Relaxed structures: Cmcm DyCl3(001) on Pnnm RuAs2(010)

3 cells of DyCl3(001) on 4 of RuAs2(010), with [3-10] along [102]; the film is strained by +1.4% and −4.2% in the plane and +2.0% along its normal. The learned potential PET-MAD placed the film on the substrate, for up to three pairs of terminations. DFT then relaxed up to 6 Å on each side of the interface, with the rest of the substrate held and the rest of the film rigid, and the same atoms of each slab alone.

The interface (64 As, 45 Cl, 15 Dy and 32 Ru atoms), relaxed in r2SCAN+rVV10:
156
Lattice="5.9833 5.4274 0 -5.9833 5.4274 0 0 0 60.48" pbc="T T F"
As -2.989 4.524 7.21
As 0.002 4.524 7.21
As 2.994 4.524 7.21
As 0.002 9.951 7.21
Ru -1.495 2.789 8.154
Ru 1.497 2.789 8.154
Ru -1.495 8.216 8.154
Ru 1.497 8.216 8.154
As 0.007 0.959 8.867
As -2.985 6.386 8.867
As 0.007 6.386 8.867
As 2.999 6.386 8.867
As -1.49 3.649 10.335
As 1.502 3.649 10.335
As -1.489 9.077 10.335
As 1.502 9.077 10.335
Ru 0.006 0.01 11.149
Ru -2.985 5.437 11.149
Ru 0.006 5.437 11.149
Ru 2.998 5.437 11.149
As -1.49 1.773 11.978
As 1.502 1.773 11.978
As -1.49 7.2 11.978
As 1.502 7.2 11.978
As -2.992 4.502 13.408
As 0 4.502 13.408
As 2.992 4.502 13.408
As 0 9.93 13.408
Ru -1.496 2.714 14.235
Ru 1.496 2.714 14.235
Ru -1.496 8.141 14.235
Ru 1.496 8.141 14.235
As 0 0.925 15.061
As -2.992 6.352 15.061
As 0 6.352 15.061
As 2.992 6.353 15.061
As -1.496 3.639 16.504
As 1.496 3.639 16.504
As -1.496 9.066 16.504
As 1.496 9.066 16.504
Ru 0 0 17.331
Ru -2.992 5.427 17.331
Ru 0 5.427 17.331
Ru 2.992 5.427 17.331
As -1.496 1.789 18.158
As 1.496 1.789 18.158
As -1.496 7.216 18.158
As 1.496 7.216 18.158
As -2.992 4.502 19.6
As 0 4.502 19.6
As 2.992 4.502 19.6
As 0 9.93 19.6
Ru -1.496 2.714 20.427
Ru 1.496 2.714 20.427
Ru -1.496 8.141 20.427
Ru 1.496 8.141 20.427
As 0 0.925 21.254
As -2.992 6.352 21.254
As 0 6.352 21.254
As 2.992 6.353 21.254
As -1.496 3.639 22.697
As 1.496 3.639 22.697
As -1.496 9.066 22.697
As 1.496 9.066 22.697
Ru 0 0 23.524
Ru -2.992 5.427 23.524
Ru 0 5.427 23.524
Ru 2.992 5.427 23.524
As -1.496 1.789 24.351
As 1.496 1.789 24.351
As -1.496 7.216 24.351
As 1.496 7.216 24.351
As -2.989 4.476 25.783
As 0 4.493 25.787
As 2.995 4.482 25.786
As 0.003 9.925 25.802
Ru -1.486 2.712 26.612
Ru 1.494 2.72 26.601
Ru -1.488 8.142 26.622
Ru 1.493 8.14 26.618
As 0.004 6.348 27.444
As -2.988 6.351 27.415
As 2.994 6.358 27.428
As 0.007 0.939 27.465
As -1.481 3.627 28.904
As 1.5 3.647 28.879
As -1.486 9.11 28.891
As 1.496 9.082 28.898
Ru 0.013 0.086 29.647
Ru -2.976 5.478 29.562
Ru 0.01 5.489 29.622
Ru 2.983 5.501 29.582
As 1.58 1.82 30.528
As -1.511 7.238 30.501
As -1.532 1.813 30.577
As 1.505 7.251 30.556
Cl 0.104 9.88 32.188
Cl 0.172 4.964 32.255
Cl 0.336 1.996 33.276
Dy -0.526 7.431 33.32
Cl 3.301 3.637 33.701
Cl -2.68 5.763 33.658
Cl 2.954 7.41 34.029
Dy -1.108 3.824 34.413
Dy 4.887 5.583 34.405
Cl 0.247 5.752 35.501
Cl 0.284 9.093 35.47
Cl -0.051 1.991 36.174
Cl -2.481 3.902 36.965
Cl 3.51 5.508 36.964
Cl -2.379 7.423 37.039
Dy -1.255 1.992 38.639
Cl 0.643 3.805 38.64
Cl -5.341 5.614 38.64
Dy -1.255 5.611 38.639
Cl 0.643 7.423 38.64
Dy -1.255 9.229 38.639
Cl -2.556 3.81 40.21
Cl 3.427 5.619 40.21
Cl -2.556 7.428 40.21
Cl -0.089 1.998 41.384
Cl -0.089 5.616 41.384
Cl -0.089 9.235 41.384
Dy -1.386 3.813 42.955
Cl 2.697 3.811 42.955
Cl -3.287 5.62 42.955
Dy 4.597 5.622 42.955
Dy -1.386 7.431 42.955
Cl 2.697 7.429 42.955
Cl -0.088 1.999 44.526
Cl -0.088 5.617 44.526
Cl -0.088 9.236 44.526
Cl -2.556 3.809 45.699
Cl 3.427 5.618 45.699
Cl -2.556 7.427 45.699
Dy -1.255 1.992 47.27
Cl 0.643 3.805 47.271
Cl -5.341 5.614 47.271
Dy -1.255 5.611 47.27
Cl 0.643 7.423 47.271
Dy -1.255 9.229 47.27
Cl -2.552 3.801 48.852
Cl 3.431 5.61 48.852
Cl -2.552 7.42 48.852
Cl -0.048 1.995 50.016
Cl -0.048 5.613 50.016
Cl -0.048 9.231 50.016
Dy -1.337 3.805 51.569
Dy 4.647 5.614 51.569
Dy -1.337 7.423 51.569
Cl 2.711 3.804 51.729
Cl -3.272 5.613 51.729
Cl 2.711 7.423 51.729
Cl -0.357 1.996 53.273
Cl -0.357 5.615 53.273
Cl -0.357 9.233 53.273

The strained slab of Cmcm DyCl3(001) alone (45 Cl and 15 Dy atoms), relaxed in r2SCAN+rVV10:
60
Lattice="5.9833 5.4274 0 -5.9833 5.4274 0 0 0 34.56" pbc="T T F"
Cl -0.313 1.994 7
Cl -0.314 5.613 7
Cl -0.315 9.23 7
Cl 2.759 3.803 8.541
Cl -3.224 5.611 8.542
Cl 2.76 7.421 8.541
Dy -1.281 3.803 8.696
Dy 4.702 5.612 8.695
Dy -1.283 7.421 8.696
Cl 0.007 1.993 10.253
Cl 0.007 5.612 10.253
Cl 0.007 9.23 10.252
Cl -2.492 3.808 11.382
Cl 3.491 5.617 11.382
Cl -2.492 7.426 11.382
Dy -1.198 1.998 12.966
Cl 0.7 3.81 12.967
Cl -5.283 5.619 12.967
Dy -1.198 5.616 12.966
Cl 0.7 7.429 12.967
Dy -1.198 9.235 12.966
Cl -2.499 3.815 14.537
Cl 3.485 5.625 14.537
Cl -2.499 7.434 14.537
Cl -0.032 2.004 15.711
Cl -0.032 5.622 15.711
Cl -0.032 9.24 15.711
Dy -1.329 3.819 17.283
Cl 2.754 3.817 17.282
Cl -3.229 5.626 17.282
Dy 4.655 5.628 17.283
Dy -1.328 7.437 17.283
Cl 2.754 7.435 17.282
Cl -0.031 2.005 18.853
Cl -0.031 5.623 18.853
Cl -0.03 9.241 18.853
Cl -2.498 3.814 20.027
Cl 3.485 5.624 20.027
Cl -2.498 7.433 20.027
Dy -1.198 1.998 21.597
Cl 0.7 3.81 21.598
Cl -5.283 5.619 21.598
Dy -1.198 5.616 21.597
Cl 0.7 7.429 21.598
Dy -1.198 9.235 21.597
Cl -2.495 3.807 23.179
Cl 3.489 5.616 23.179
Cl -2.495 7.425 23.179
Cl 0.01 2 24.343
Cl 0.01 5.619 24.343
Cl 0.01 9.237 24.343
Dy -1.279 3.81 25.897
Dy 4.704 5.62 25.897
Dy -1.279 7.429 25.897
Cl 2.769 3.81 26.056
Cl -3.214 5.619 26.056
Cl 2.769 7.428 26.056
Cl -0.3 2.002 27.601
Cl -0.3 5.62 27.601
Cl -0.3 9.238 27.601
